Relaxed structures: Pm-3m FeNi3(111) on Cmc21 Si2N2O(010)

2 cells of FeNi3(111) on 1 of Si2N2O(010), with [10-1] along [001]; the film is strained by +3.4% and −2.2% in the plane and −0.7% along its normal. The learned potential PET-MAD placed the film on the substrate, for up to three pairs of terminations. DFT then relaxed up to 6 Å on each side of the interface, with the rest of the substrate held and the rest of the film rigid, and the same atoms of each slab alone.

The strained slab of Pm-3m FeNi3(111) alone (12 Fe and 36 Ni atoms), relaxed in r2SCAN+rVV10:
48
Lattice="4.8488 0 0 0 8.8743 0 0 0 24" pbc="T T F"
Ni 0.72 0.771 6.994
Ni 3.135 0.771 6.994
Fe 1.928 2.994 6.971
Ni 4.352 3.013 6.996
Ni 0.711 5.208 6.994
Ni 3.144 5.209 6.994
Ni 1.928 7.45 6.996
Fe 4.352 7.431 6.971
Fe 1.928 0.017 8.941
Fe 4.352 4.454 8.941
Ni 4.352 0.01 8.976
Ni 0.717 2.234 8.976
Ni 3.139 2.234 8.976
Ni 1.928 4.447 8.976
Ni 0.715 6.671 8.976
Ni 3.141 6.671 8.976
Ni 1.928 1.475 10.986
Fe 4.352 1.476 10.987
Ni 0.714 3.695 10.985
Ni 3.141 3.695 10.985
Fe 1.928 5.914 10.987
Ni 4.352 5.912 10.986
Ni 0.717 8.132 10.985
Ni 3.139 8.132 10.985
Ni 0.716 0.728 13.005
Ni 3.14 0.728 13.005
Fe 1.928 2.947 13.005
Ni 4.352 2.947 13.005
Ni 0.716 5.165 13.005
Ni 3.14 5.165 13.005
Ni 1.928 7.384 13.005
Fe 4.352 7.384 13.005
Ni 0.716 2.207 15.015
Ni 3.14 2.207 15.015
Ni 1.928 4.426 15.015
Fe 4.352 4.426 15.015
Ni 0.716 6.644 15.015
Ni 3.14 6.644 15.015
Fe 1.928 8.863 15.015
Ni 4.352 8.863 15.015
Ni 1.928 1.468 17.025
Fe 4.352 1.468 17.025
Ni 0.716 3.686 17.025
Ni 3.14 3.686 17.025
Fe 1.928 5.905 17.025
Ni 4.352 5.905 17.025
Ni 0.716 8.123 17.025
Ni 3.14 8.123 17.025

The interface (12 Fe, 28 N, 36 Ni, 14 O and 28 Si atoms), relaxed in r2SCAN+rVV10:
118
Lattice="4.8488 0 0 0 8.8743 0 0 0 44.8" pbc="T T F"
O 2.941 0.002 7.175
N 0.738 1.727 7.718
N 0.739 7.149 7.718
Si 2.283 1.341 7.848
Si 2.285 7.535 7.845
N 3.2 1.956 9.092
N 3.2 6.92 9.09
Si 0.031 1.547 9.226
Si 0.031 7.331 9.226
O 0.117 0.002 9.786
O 2.716 4.438 9.979
Si 2.417 2.892 10.332
Si 2.416 5.984 10.332
N 0.75 2.534 10.459
N 0.75 6.344 10.46
N 3.174 2.513 11.83
N 3.175 6.363 11.829
Si 0 2.872 11.974
Si 0 6.002 11.974
O 0.246 4.437 12.331
O 2.679 0 12.715
Si 2.423 1.568 13.055
Si 2.423 7.306 13.055
N 0.749 1.93 13.203
N 0.749 6.944 13.203
N 3.174 1.93 14.568
N 3.174 6.944 14.568
Si 4.848 1.568 14.715
Si 4.848 7.306 14.715
O 0.255 0 15.056
O 2.679 4.437 15.46
Si 2.423 2.869 15.8
Si 2.423 6.005 15.8
N 0.749 2.507 15.947
N 0.749 6.367 15.947
N 3.174 2.507 17.312
N 3.174 6.367 17.312
Si 4.848 2.869 17.46
Si 4.848 6.005 17.46
O 0.255 4.437 17.8
O 2.679 0 18.204
Si 2.423 1.568 18.545
Si 2.423 7.306 18.545
N 0.749 1.93 18.692
N 0.749 6.944 18.692
N 3.174 1.93 20.057
N 3.174 6.944 20.057
Si 4.848 1.568 20.205
Si 4.848 7.306 20.205
O 0.252 0 20.549
O 2.698 4.439 20.961
Si 2.43 2.871 21.295
Si 2.447 6.008 21.296
N 0.754 2.515 21.424
N 0.776 6.375 21.43
N 3.182 2.518 22.812
N 3.226 6.386 22.798
Si 4.848 2.892 22.924
Si 0.039 6.003 22.935
O 0.27 4.444 23.269
O 2.603 0.018 23.621
Si 2.495 7.324 24.038
Si 2.434 1.582 24.062
N 0.773 2.016 24.171
N 0.848 6.861 24.183
N 3.29 7.043 25.532
Si 4.847 1.627 25.635
N 3.181 1.822 25.569
Si 0.125 7.265 25.666
O 0.5 0.029 25.847
Fe 3.214 6.728 27.412
Ni 3.308 2.274 27.487
Ni 2.125 4.539 27.647
Ni 4.553 4.534 27.637
Ni 2.145 0.081 27.661
Ni 4.602 0.085 27.747
Fe 0.919 2.409 27.681
Ni 0.853 6.671 27.705
Ni 2.158 1.538 29.625
Ni 4.566 1.562 29.639
Fe 3.357 3.736 29.562
Ni 2.16 5.985 29.633
Ni 4.542 5.975 29.649
Ni 3.37 8.185 29.627
Ni 0.935 3.792 29.671
Fe 0.961 8.179 29.654
Ni 0.952 0.765 31.64
Fe 3.375 0.759 31.64
Ni 2.162 2.979 31.637
Ni 4.583 2.985 31.645
Fe 0.944 5.215 31.641
Ni 3.368 5.186 31.647
Ni 4.586 7.412 31.648
Ni 2.166 7.41 31.652
Fe 0.95 2.193 33.658
Ni 3.374 2.193 33.658
Ni 2.162 4.411 33.658
Ni 4.587 4.411 33.658
Ni 0.95 6.63 33.658
Fe 3.374 6.63 33.658
Ni 2.162 8.848 33.658
Ni 4.587 8.848 33.658
Ni 2.162 1.453 35.668
Ni 4.587 1.453 35.668
Ni 0.95 3.672 35.668
Fe 3.374 3.672 35.668
Ni 2.162 5.89 35.668
Ni 4.587 5.89 35.668
Fe 0.95 8.109 35.668
Ni 3.374 8.109 35.668
Ni 0.95 0.714 37.678
Fe 3.374 0.714 37.678
Ni 2.162 2.932 37.678
Ni 4.587 2.932 37.678
Fe 0.95 5.151 37.678
Ni 3.374 5.151 37.678
Ni 2.162 7.369 37.678
Ni 4.587 7.369 37.678
